Relaxed structures: P63/mcm Hf5Ge3(10-10) on Im-3 IrP3(110)

2 cells of Hf5Ge3(10-10) on 2 of IrP3(110), with [1-210] along [001]; the film is strained by +3.1% and +1.1% in the plane and −1.1% along its normal. The learned potential PET-MAD placed the film on the substrate, for up to three pairs of terminations. DFT then relaxed up to 6 Å on each side of the interface, with the rest of the substrate held and the rest of the film rigid, and the same atoms of each slab alone.

The interface (24 Ge, 40 Hf, 32 Ir and 96 P atoms), relaxed in r2SCAN+rVV10:
192
Lattice="4.63 6.5479 0 -9.2601 6.5479 0 0 0 50.4" pbc="T T F"
Ir -5.734 6.607 7.598
Ir 1.211 6.607 7.598
P -6.832 8.446 8.137
P 0.113 8.446 8.137
P -2.92 3.401 8.211
P -5.235 9.949 8.211
P -6.838 4.897 8.53
P 0.107 4.897 8.53
P -1.164 2.177 9.406
P -4.564 6.794 9.414
P 2.382 6.794 9.414
P -3.479 8.725 9.406
Ir 1.155 1.664 10.124
P -8.208 5.834 10.067
P -1.263 5.834 10.067
Ir -1.16 8.212 10.124
P -5.569 3.976 10.203
P 1.376 3.976 10.203
Ir -3.417 4.891 10.165
Ir -5.732 11.438 10.165
P -6.005 7.76 11.021
P 0.941 7.76 11.021
P -2.391 3.036 11.073
P -4.706 9.584 11.073
P -6.896 4.879 11.761
P 0.049 4.879 11.761
P 0.033 1.418 12.19
P -3.629 6.042 12.192
P 3.316 6.042 12.192
P -2.282 7.966 12.19
Ir -1.157 3.274 13.001
Ir -5.788 6.548 13.001
Ir 1.157 6.548 13.001
Ir -3.473 9.822 13.001
P -2.346 5.139 13.79
P -7.942 7.047 13.79
P -0.997 7.047 13.79
P -4.661 11.686 13.79
P -2.346 1.659 14.222
P -4.661 8.207 14.222
P 0.031 3.523 15.01
P -5.627 5.344 15.01
P 1.318 5.344 15.01
P -2.284 10.071 15.01
Ir 1.157 1.637 15.837
P -3.633 2.569 15.799
Ir -3.473 4.911 15.837
Ir 3.473 4.911 15.837
Ir -1.157 8.185 15.837
P -5.948 9.117 15.799
P -0.997 0.705 15.874
P -3.312 7.253 15.874
P -1.318 4.478 16.663
P -6.976 6.298 16.663
P -0.031 6.298 16.663
P -3.633 11.025 16.663
P -2.284 1.615 17.451
P -4.599 8.163 17.451
P 0.997 2.775 17.884
P -4.599 4.683 17.884
P 2.346 4.683 17.884
P -1.318 9.323 17.884
Ir -1.157 3.274 18.672
Ir -5.788 6.548 18.672
Ir 1.157 6.548 18.672
Ir -3.473 9.822 18.672
P -3.312 3.773 19.461
P -6.976 8.412 19.461
P -0.031 8.412 19.461
P -5.627 10.321 19.461
P -6.976 4.933 19.893
P -0.031 4.933 19.893
P -0.997 2.07 20.681
P -4.599 6.797 20.681
P 2.346 6.797 20.681
P -3.312 8.618 20.681
Ir 1.157 1.637 21.507
P -5.627 3.979 21.545
P 1.318 3.979 21.545
Ir -3.473 4.911 21.507
Ir 3.473 4.911 21.507
P -8.264 5.843 21.47
P -1.318 5.843 21.47
Ir -1.157 8.185 21.507
P -2.346 3.025 22.334
P -5.949 7.751 22.334
P 0.997 7.751 22.334
P -4.661 9.572 22.334
P -6.914 4.889 23.122
P 0.031 4.889 23.122
P 0.031 1.409 23.554
P -3.633 6.049 23.554
P 3.312 6.049 23.554
P -2.284 7.957 23.554
Ir -1.149 3.274 24.323
Ir 1.163 6.54 24.33
Ir -5.79 6.556 24.365
Ir -3.476 9.825 24.351
P -2.343 5.138 25.106
P -0.988 7.035 25.127
P -4.665 11.677 25.148
P -7.944 7.037 25.163
P 2.24 8.234 25.524
P -4.705 8.237 25.672
P 0.08 3.492 26.316
P 1.388 5.311 26.345
P -2.189 10.045 26.286
P -5.595 5.353 26.378
P -3.714 2.637 27.056
Ir -3.417 4.967 27.126
Ir -1.151 8.142 27.105
Ir 1.073 1.596 27.182
P -3.298 7.304 27.24
P 3.548 7.273 27.162
P -6.098 9.152 27.239
Ir -5.749 11.467 27.2
P -1.243 4.493 27.855
P -3.487 10.877 27.912
P -6.919 6.222 27.994
P 0.084 6.238 28.005
P 2.134 8.156 28.614
Ir -3.034 8.809 29.129
P -5.326 8.584 29.328
P 0.644 2.284 29.487
P -3.693 4.942 29.505
P 3.214 5.304 29.548
Ir -1.585 3.373 29.811
P -1.127 7.809 29.885
Hf 1.077 6.792 30.547
Hf -4.161 10.414 30.935
Hf -0.542 10.102 30.968
Hf -0.437 0.592 31.078
Hf -4.569 6.897 31.189
Hf -6.832 8.657 31.388
Hf -2.038 5.582 31.456
Hf 0.175 3.815 31.653
Ge -7.109 5.862 31.819
Ge -2.531 2.553 31.992
Ge 2.658 4.879 32.028
Ge -2.329 8.286 32.074
Ge -4.227 4.924 33.322
Ge -4.757 9.086 33.348
Ge 0.377 1.687 33.432
Ge -0.147 5.908 33.424
Hf 0.036 8.634 33.732
Hf 2.423 7.019 33.765
Hf -2.205 10.363 33.761
Hf -4.517 11.952 33.779
Hf -6.261 7.032 34.325
Hf -1.598 3.788 34.373
Hf -2.794 6.96 34.45
Hf 1.83 3.73 34.462
Hf 0.077 1.287 36.048
Ge -2.854 2.054 36.048
Hf -4.553 4.561 36.048
Ge -7.484 5.328 36.048
Ge 3.056 5.522 36.047
Hf 0.127 6.289 36.048
Ge -1.574 8.796 36.047
Hf -4.503 9.563 36.048
Hf -1.632 3.788 37.751
Hf 1.834 3.786 37.75
Hf -6.262 7.062 37.751
Hf -2.796 7.06 37.75
Hf 2.416 7.063 38.323
Hf 0.101 8.699 38.321
Hf -2.214 10.337 38.323
Hf -4.529 11.973 38.321
Ge 0.354 1.683 38.71
Ge -4.276 4.957 38.71
Ge -0.147 5.889 38.707
Ge -4.777 9.163 38.707
Ge -2.465 2.609 40.195
Ge 2.673 4.961 40.194
Ge -7.095 5.883 40.195
Ge -1.957 8.235 40.194
Hf 0.102 3.787 40.578
Hf -2.213 5.424 40.576
Hf -4.528 7.061 40.578
Hf -6.843 8.698 40.576
Hf -0.49 0.495 41.19
Hf -5.12 3.769 41.19
Hf 0.688 7.079 41.191
Hf -3.942 10.353 41.191
Hf -2.098 3.135 42.779
Hf 2.301 4.439 42.778
Hf -6.728 6.409 42.779
Hf -2.33 7.713 42.778
Ge 0.71 2.185 42.867
Ge -0.5 5.385 42.867
Ge -3.921 5.458 42.867
Ge -5.13 8.659 42.867

The strained slab of P63/mcm Hf5Ge3(10-10) alone (24 Ge and 40 Hf atoms), relaxed in r2SCAN+rVV10:
64
Lattice="4.63 6.5479 0 -9.2601 6.5479 0 0 0 25.6" pbc="T T F"
Hf -0.45 0.617 6.975
Hf -5.08 3.891 6.975
Hf 0.543 6.932 6.975
Hf -4.087 10.206 6.975
Ge -2.515 2.607 7.269
Ge 2.609 4.942 7.273
Ge -7.146 5.881 7.269
Ge -2.021 8.216 7.273
Hf 0.047 3.775 7.393
Hf -2.268 5.411 7.392
Hf -4.583 7.048 7.393
Hf -6.898 8.685 7.392
Ge 0.325 1.71 9.283
Ge -4.305 4.984 9.283
Ge -0.231 5.839 9.284
Ge -4.861 9.113 9.284
Hf 2.362 7.049 9.497
Hf 0.047 8.686 9.5
Hf -2.268 10.322 9.497
Hf -4.583 11.96 9.5
Hf -1.731 3.713 10.071
Hf 1.825 3.835 10.072
Hf -6.362 6.987 10.071
Hf -2.805 7.109 10.072
Hf 0.023 1.274 11.856
Hf -4.607 4.548 11.856
Ge 3.002 5.509 11.855
Hf 0.073 6.276 11.856
Ge 1.722 8.588 11.856
Ge -1.628 8.783 11.855
Hf -4.557 9.55 11.856
Ge -2.908 11.862 11.856
Hf -1.686 3.775 13.559
Hf 1.781 3.773 13.558
Hf -6.316 7.049 13.559
Hf -2.85 7.047 13.558
Hf 2.362 7.05 14.131
Hf 0.047 8.686 14.129
Hf -2.268 10.324 14.131
Hf -4.583 11.96 14.129
Ge 0.3 1.67 14.518
Ge -4.33 4.944 14.518
Ge -0.201 5.876 14.515
Ge -4.831 9.15 14.515
Ge -2.519 2.596 16.003
Ge 2.619 4.948 16.002
Ge -7.149 5.87 16.003
Ge -2.011 8.222 16.002
Hf 0.048 3.773 16.386
Hf -2.267 5.411 16.384
Hf -4.582 7.048 16.386
Hf -6.897 8.685 16.384
Hf -0.544 0.482 16.998
Hf -5.174 3.756 16.998
Hf 0.634 7.066 16.999
Hf -3.996 10.34 16.999
Hf -2.152 3.122 18.587
Hf 2.246 4.426 18.585
Hf -6.782 6.396 18.587
Hf -2.384 7.7 18.585
Ge 0.655 2.172 18.675
Ge -3.975 5.446 18.675
Ge -0.554 5.372 18.675
Ge -5.184 8.646 18.675

The interface (24 Ge, 40 Hf, 32 Ir and 96 P atoms), relaxed in r2SCAN+rVV10:
192
Lattice="4.63 6.5479 0 -9.2601 6.5479 0 0 0 50.4" pbc="T T F"
Ir -5.734 6.607 7.668
Ir 1.211 6.607 7.668
P -6.832 8.446 8.207
P 0.113 8.446 8.207
P -2.92 3.401 8.281
P -5.235 9.949 8.281
P -6.838 4.897 8.6
P 0.107 4.897 8.6
P -1.164 2.177 9.476
P -4.564 6.794 9.484
P 2.382 6.794 9.484
P -3.479 8.725 9.476
P -8.208 5.834 10.137
P -1.263 5.834 10.137
Ir 1.155 1.664 10.194
Ir -3.417 4.891 10.235
Ir -1.16 8.212 10.194
Ir -5.732 11.438 10.235
P -5.569 3.976 10.273
P 1.376 3.976 10.273
P -2.391 3.036 11.143
P -6.005 7.76 11.091
P 0.941 7.76 11.091
P -4.706 9.584 11.143
P -6.896 4.879 11.831
P 0.049 4.879 11.831
P 0.033 1.418 12.261
P -3.629 6.042 12.262
P 3.316 6.042 12.262
P -2.282 7.966 12.261
Ir -1.157 3.274 13.072
Ir -5.788 6.548 13.072
Ir 1.157 6.548 13.072
Ir -3.473 9.822 13.072
P -2.346 5.139 13.86
P -7.942 7.047 13.86
P -0.997 7.047 13.86
P -4.661 11.686 13.86
P -2.346 1.659 14.292
P -4.661 8.207 14.292
P 0.031 3.523 15.081
P -5.627 5.344 15.081
P 1.318 5.344 15.081
P -2.284 10.071 15.081
P -0.997 0.705 15.945
Ir 1.157 1.637 15.907
P -3.633 2.569 15.869
Ir -3.473 4.911 15.907
Ir 3.473 4.911 15.907
P -3.312 7.253 15.945
Ir -1.157 8.185 15.907
P -5.948 9.117 15.869
P -1.318 4.478 16.733
P -6.976 6.298 16.733
P -0.031 6.298 16.733
P -3.633 11.025 16.733
P -2.284 1.615 17.522
P -4.599 8.163 17.522
P 0.997 2.775 17.954
P -4.599 4.683 17.954
P 2.346 4.683 17.954
P -1.318 9.323 17.954
Ir -1.157 3.274 18.742
Ir -5.788 6.548 18.742
Ir 1.157 6.548 18.742
Ir -3.473 9.822 18.742
P -3.312 3.773 19.531
P -6.976 8.412 19.531
P -0.031 8.412 19.531
P -5.627 10.321 19.531
P -6.976 4.933 19.963
P -0.031 4.933 19.963
P -0.997 2.07 20.751
P -4.599 6.797 20.751
P 2.346 6.797 20.751
P -3.312 8.618 20.751
P -8.264 5.843 21.54
P -1.318 5.843 21.54
Ir 1.157 1.637 21.578
P -5.627 3.979 21.615
P 1.318 3.979 21.615
Ir -3.473 4.911 21.578
Ir 3.473 4.911 21.578
Ir -1.157 8.185 21.578
P -2.346 3.025 22.404
P -5.949 7.751 22.404
P 0.997 7.751 22.404
P -4.661 9.572 22.404
P -6.914 4.889 23.192
P 0.031 4.889 23.192
P 0.031 1.409 23.624
P -3.633 6.049 23.624
P 3.312 6.049 23.624
P -2.284 7.957 23.624
Ir -1.159 3.277 24.404
Ir -5.773 6.536 24.386
Ir 1.141 6.55 24.437
Ir -3.469 9.809 24.422
P -2.36 5.127 25.22
P -7.919 7.043 25.171
P -4.638 11.682 25.195
P -1.008 7.033 25.253
P 2.253 8.224 25.608
P -4.684 8.208 25.66
P 0.068 3.483 26.41
P -5.601 5.284 26.353
P -2.244 10.007 26.432
P 1.327 5.323 26.507
Ir -5.723 11.502 27.142
P -1.007 0.721 27.172
Ir -8.078 8.125 27.189
Ir -1.197 8.093 27.239
P 0.923 9.085 27.201
P -5.985 9.171 27.186
Ir -3.49 4.888 27.251
P -3.385 7.273 27.368
P -6.819 6.259 27.94
P -1.297 4.394 27.984
P -3.548 11.102 27.952
P -0.072 6.213 28.174
P 2.255 8.038 28.722
P -4.718 8.464 28.913
P -4.442 4.732 29.377
P 0.949 1.824 29.501
Ir -1.133 3.1 29.852
Ir -4.043 10.434 30.072
P -1.313 8.047 30.701
P 3.035 4.733 30.756
Hf -1.072 5.571 31.042
Ge -7.968 6.478 31.032
Hf -1.571 10.498 31
Ge -3.208 3.461 31.1
Ge -4.306 6.293 31.095
Hf 3.011 7.241 31.142
Hf -6.116 8.73 31.088
Ge 0.566 3.19 31.43
Hf -3.156 8.088 32.697
Hf 0.341 8.076 32.794
Hf -4.394 11.328 32.825
Hf 1.595 4.89 32.986
Hf -1.427 3.178 33.279
Hf -6.083 6.39 33.259
Hf -3.731 4.833 33.403
Hf 0.9 1.477 33.451
Ge -1.143 5.957 33.771
Ge 2.945 7.007 33.843
Ge -5.788 9.177 33.8
Ge -1.668 10.183 33.762
Ge -4.016 6.929 35.225
Ge -3.461 2.699 35.251
Ge 0.617 3.626 35.279
Ge -8.072 5.936 35.266
Hf -1.423 8.067 35.619
Hf -3.725 9.702 35.646
Hf 3.227 4.805 35.65
Hf 0.896 6.439 35.684
Hf -0.831 1.528 36.218
Hf -5.461 4.802 36.218
Hf -1.997 4.802 36.219
Hf -6.627 8.076 36.219
Hf 0.927 4.029 37.922
Ge 2.577 6.342 37.922
Ge -0.773 6.536 37.921
Hf -3.702 7.303 37.922
Hf 0.878 8.849 37.922
Ge -2.053 9.616 37.922
Ge -5.403 9.81 37.921
Hf -3.752 12.123 37.922
Hf -0.861 1.495 39.659
Hf -5.492 4.769 39.659
Hf -1.974 4.837 39.656
Hf -6.604 8.111 39.656
Hf 3.214 4.801 40.277
Hf 0.901 6.44 40.273
Hf -1.416 8.075 40.277
Hf -3.729 9.714 40.273
Ge -3.455 2.736 40.504
Ge 0.623 3.595 40.503
Ge -8.085 6.01 40.504
Ge -4.008 6.869 40.503
Ge -1.151 5.989 42.347
Ge -5.781 9.263 42.347
Hf 0.901 1.527 42.422
Hf -1.415 3.165 42.425
Hf -3.729 4.801 42.422
Hf -6.045 6.439 42.425
Ge 2.955 6.887 42.358
Ge -1.675 10.161 42.358
Hf 1.38 4.665 42.854
Hf -3.25 7.939 42.854
Hf 0.419 8.215 42.853
Hf -4.211 11.489 42.853

The strained slab of P63/mcm Hf5Ge3(10-10) alone (24 Ge and 40 Hf atoms), relaxed in r2SCAN+rVV10:
64
Lattice="4.63 6.5479 0 -9.2601 6.5479 0 0 0 25.6" pbc="T T F"
Ge 0.331 2.866 6.898
Ge -3.026 3.03 6.897
Ge -4.299 6.14 6.898
Ge -7.657 6.304 6.897
Hf -1.424 5.295 7.052
Hf 3.358 7.148 7.051
Hf -6.053 8.569 7.052
Hf -1.272 10.422 7.051
Hf 1.551 4.593 8.589
Hf -3.079 7.867 8.59
Hf 0.383 7.851 8.59
Hf -4.247 11.125 8.59
Hf -1.348 2.948 9.207
Hf -3.663 4.585 9.208
Hf -5.978 6.222 9.207
Hf -8.293 7.859 9.207
Ge -1.09 5.768 9.621
Ge 3.024 6.676 9.62
Ge -5.72 9.041 9.621
Ge -1.606 9.95 9.62
Ge -3.412 2.482 11.078
Ge 0.716 3.414 11.078
Ge -8.042 5.756 11.078
Ge -3.914 6.688 11.078
Hf 0.967 6.222 11.482
Hf -1.348 7.859 11.479
Hf -3.663 9.496 11.482
Hf -5.978 11.133 11.479
Hf -0.765 1.31 12.043
Hf -5.395 4.584 12.043
Hf -1.931 4.585 12.043
Hf -6.561 7.859 12.043
Hf 0.993 3.812 13.746
Ge 2.642 6.125 13.746
Ge -0.708 6.319 13.746
Hf -3.637 7.086 13.746
Hf 0.943 8.632 13.747
Ge -1.988 9.399 13.746
Ge -5.338 9.593 13.746
Hf -3.687 11.906 13.747
Hf -0.796 1.278 15.483
Hf -5.426 4.552 15.483
Hf -1.908 4.619 15.481
Hf -6.538 7.893 15.481
Hf 0.966 6.223 16.097
Hf -1.35 7.858 16.101
Hf -3.664 9.497 16.097
Hf -5.98 11.132 16.101
Ge -3.389 2.518 16.328
Ge 0.688 3.378 16.327
Ge -8.019 5.792 16.328
Ge -3.942 6.652 16.327
Hf -1.349 2.948 18.25
Hf -3.664 4.584 18.246
Ge -1.085 5.772 18.171
Hf -5.979 6.222 18.25
Ge 3.02 6.67 18.183
Hf -8.294 7.858 18.246
Ge -5.715 9.046 18.171
Ge -1.61 9.944 18.183
Hf 1.446 4.448 18.678
Hf -3.184 7.722 18.678
Hf 0.484 7.998 18.677
Hf -4.146 11.272 18.677

The interface (24 Ge, 40 Hf, 32 Ir and 96 P atoms), relaxed in r2SCAN+rVV10:
192
Lattice="4.63 6.5479 0 -9.2601 6.5479 0 0 0 50.4" pbc="T T F"
Ir -5.734 6.607 7.482
Ir 1.211 6.607 7.482
P -6.832 8.446 8.021
P 0.113 8.446 8.021
P -2.92 3.401 8.095
P -5.235 9.949 8.095
P -6.838 4.897 8.413
P 0.107 4.897 8.413
P -1.164 2.177 9.29
P -4.564 6.794 9.298
P 2.382 6.794 9.298
P -3.479 8.725 9.29
Ir 1.155 1.664 10.008
Ir -3.417 4.891 10.048
P -8.208 5.834 9.951
P -1.263 5.834 9.951
Ir -1.16 8.212 10.008
Ir -5.732 11.438 10.048
P -5.569 3.976 10.086
P 1.376 3.976 10.086
P -6.005 7.76 10.904
P 0.941 7.76 10.904
P -2.391 3.036 10.957
P -4.706 9.584 10.957
P -6.896 4.879 11.645
P 0.049 4.879 11.645
P 0.033 1.418 12.074
P -3.629 6.042 12.075
P 3.316 6.042 12.075
P -2.282 7.966 12.074
Ir -1.157 3.274 12.885
Ir -5.788 6.548 12.885
Ir 1.157 6.548 12.885
Ir -3.473 9.822 12.885
P -2.346 5.139 13.674
P -7.942 7.047 13.674
P -0.997 7.047 13.674
P -4.661 11.686 13.674
P -2.346 1.659 14.106
P -4.661 8.207 14.106
P 0.031 3.523 14.894
P -5.627 5.344 14.894
P 1.318 5.344 14.894
P -2.284 10.071 14.894
Ir 1.157 1.637 15.721
P -3.633 2.569 15.683
Ir -3.473 4.911 15.721
Ir 3.473 4.911 15.721
Ir -1.157 8.185 15.721
P -5.948 9.117 15.683
P -0.997 0.705 15.758
P -3.312 7.253 15.758
P -1.318 4.478 16.547
P -6.976 6.298 16.547
P -0.031 6.298 16.547
P -3.633 11.025 16.547
P -2.284 1.615 17.335
P -4.599 8.163 17.335
P 0.997 2.775 17.767
P -4.599 4.683 17.767
P 2.346 4.683 17.767
P -1.318 9.323 17.767
Ir -1.157 3.274 18.556
Ir -5.788 6.548 18.556
Ir 1.157 6.548 18.556
Ir -3.473 9.822 18.556
P -3.312 3.773 19.344
P -6.976 8.412 19.344
P -0.031 8.412 19.344
P -5.627 10.321 19.344
P -6.976 4.933 19.776
P -0.031 4.933 19.776
P -0.997 2.07 20.565
P -4.599 6.797 20.565
P 2.346 6.797 20.565
P -3.312 8.618 20.565
Ir 1.157 1.637 21.391
P -5.627 3.979 21.429
P 1.318 3.979 21.429
Ir -3.473 4.911 21.391
Ir 3.473 4.911 21.391
P -8.264 5.843 21.353
P -1.318 5.843 21.353
Ir -1.157 8.185 21.391
P -2.346 3.025 22.217
P -5.949 7.751 22.217
P 0.997 7.751 22.217
P -4.661 9.572 22.217
P -6.914 4.889 23.006
P 0.031 4.889 23.006
P 0.031 1.409 23.438
P -3.633 6.049 23.438
P 3.312 6.049 23.438
P -2.284 7.957 23.438
Ir -1.157 3.279 24.237
Ir -5.78 6.543 24.216
Ir 1.154 6.549 24.237
Ir -3.468 9.819 24.203
P -2.35 5.141 25.043
P -7.947 7.026 25.019
P -1.007 7.029 25.037
P -4.661 11.68 25.019
P -4.678 8.219 25.425
P 2.286 8.204 25.436
P -2.218 10.052 26.147
P -5.593 5.329 26.212
P 0.03 3.534 26.28
P 1.321 5.365 26.294
P -6.048 9.148 26.885
Ir 1.132 1.601 27.038
P -3.627 2.616 26.989
Ir -3.448 4.959 27.105
P 3.626 7.239 27.09
Ir -1.128 8.19 27.055
Ir -5.773 11.44 27.061
P -3.42 7.278 27.17
P -3.554 10.894 27.771
P -6.937 6.212 27.854
P -1.259 4.521 27.958
P 0.061 6.328 28.016
P -2.274 1.711 28.583
P -5.121 8.049 28.552
P -0.923 9.371 29.056
P 2.566 4.395 29.234
P -4.625 4.764 29.214
Ir -3.156 9.114 29.234
P 1.172 2.535 29.251
Ir -1.073 3.179 29.905
Hf 1.461 7.089 30.656
Ge -3.296 3.495 30.844
Ge -7.458 6.507 30.855
Ge -3.366 7.308 30.935
Ge 0.781 4.483 31.035
Hf -5.92 8.813 30.999
Hf 3.806 5.451 31.2
Hf -0.971 8.478 31.379
Hf -3.109 10.395 31.362
Hf -4.995 5.447 31.812
Hf 0.128 1.97 31.934
Hf -1.62 5.33 31.968
Ge 3.082 6.954 33.437
Ge -4.936 10.284 33.409
Hf -3.228 2.856 33.478
Hf 1.585 4.533 33.523
Ge -0.136 7.003 33.528
Ge -1.451 10.164 33.548
Hf -7.813 6.127 33.558
Hf -3.262 7.873 33.559
Hf -0.304 2.067 35.215
Hf -4.89 5.336 35.222
Hf -1.435 5.305 35.221
Hf -6.1 8.572 35.175
Hf 3.764 5.321 35.779
Hf 1.449 6.958 35.778
Hf -0.866 8.595 35.779
Hf -3.181 10.232 35.778
Ge -2.928 3.221 36.161
Ge 1.195 4.147 36.16
Ge -7.558 6.495 36.161
Ge -3.435 7.421 36.16
Ge -1.122 0.874 37.647
Ge -5.752 4.148 37.647
Ge -0.613 6.495 37.647
Ge -5.243 9.769 37.647
Hf 1.447 2.047 38.027
Hf -0.867 3.685 38.027
Hf -3.183 5.321 38.027
Hf -5.497 6.959 38.027
Hf 2.031 5.333 38.601
Hf -2.599 8.607 38.601
Hf 0.862 8.586 38.602
Hf -3.769 11.86 38.602
Hf -0.84 1.263 40.3
Ge 0.819 3.614 40.313
Ge -2.552 3.751 40.314
Hf -5.47 4.537 40.3
Hf -0.889 6.106 40.3
Ge -3.811 6.888 40.313
Ge -7.182 7.025 40.314
Hf -5.519 9.38 40.3
Hf 2.023 5.327 42.047
Hf -2.607 8.601 42.047
Hf 0.859 8.594 42.048
Hf -3.771 11.868 42.048
Hf 1.444 2.045 42.562
Hf -0.865 3.688 42.568
Hf -3.186 5.319 42.562
Hf -5.495 6.961 42.568
Ge -1.11 0.888 43.003
Ge -5.74 4.162 43.003
Ge -0.629 6.481 43.003
Ge -5.259 9.755 43.003

The strained slab of P63/mcm Hf5Ge3(10-10) alone (24 Ge and 40 Hf atoms), relaxed in r2SCAN+rVV10:
64
Lattice="4.63 6.5479 0 -9.2601 6.5479 0 0 0 25.6" pbc="T T F"
Ge -2.903 3.096 6.718
Ge 1.266 4.081 6.717
Ge -7.533 6.369 6.718
Ge -3.364 7.354 6.717
Hf 1.496 6.862 7.149
Hf -0.819 8.499 7.148
Hf -3.135 10.135 7.149
Hf -5.449 11.773 7.148
Hf -0.214 1.99 7.677
Hf -1.424 5.189 7.674
Hf -4.844 5.263 7.676
Hf -6.054 8.462 7.674
Hf -3.171 2.716 9.417
Hf 1.533 4.46 9.416
Hf -7.801 5.991 9.417
Ge 3.192 6.804 9.393
Ge -0.201 6.92 9.393
Hf -3.097 7.734 9.416
Ge -1.438 10.078 9.393
Ge -4.831 10.194 9.393
Hf -0.233 1.962 11.118
Hf -4.863 5.236 11.118
Hf -1.407 5.214 11.117
Hf -6.038 8.488 11.117
Hf 1.495 6.862 11.677
Hf -0.82 8.499 11.677
Hf -3.135 10.136 11.677
Hf -5.45 11.773 11.677
Ge -2.881 3.125 12.059
Ge 1.241 4.051 12.058
Ge -7.512 6.399 12.059
Ge -3.389 7.325 12.058
Ge -1.076 0.778 13.545
Ge -5.706 4.052 13.545
Ge -0.567 6.399 13.545
Ge -5.197 9.673 13.545
Hf -0.821 3.588 13.925
Hf -3.137 5.225 13.925
Hf -5.451 6.862 13.925
Hf -7.767 8.498 13.925
Hf 2.078 5.237 14.5
Hf -2.553 8.511 14.5
Hf 0.908 8.49 14.501
Hf -3.722 11.764 14.501
Hf -0.794 1.167 16.199
Ge 0.865 3.518 16.212
Ge -2.506 3.654 16.213
Hf -5.424 4.441 16.199
Hf -0.843 6.01 16.198
Ge -3.765 6.791 16.212
Ge -7.135 6.928 16.213
Hf -5.473 9.284 16.198
Hf 2.07 5.231 17.945
Hf -2.561 8.505 17.945
Hf 0.905 8.497 17.947
Hf -3.725 11.771 17.947
Hf -0.819 3.591 18.467
Hf -3.14 5.223 18.46
Hf -5.449 6.865 18.467
Hf -7.77 8.497 18.46
Ge -1.064 0.792 18.902
Ge -5.694 4.066 18.902
Ge -0.583 6.384 18.902
Ge -5.213 9.658 18.902
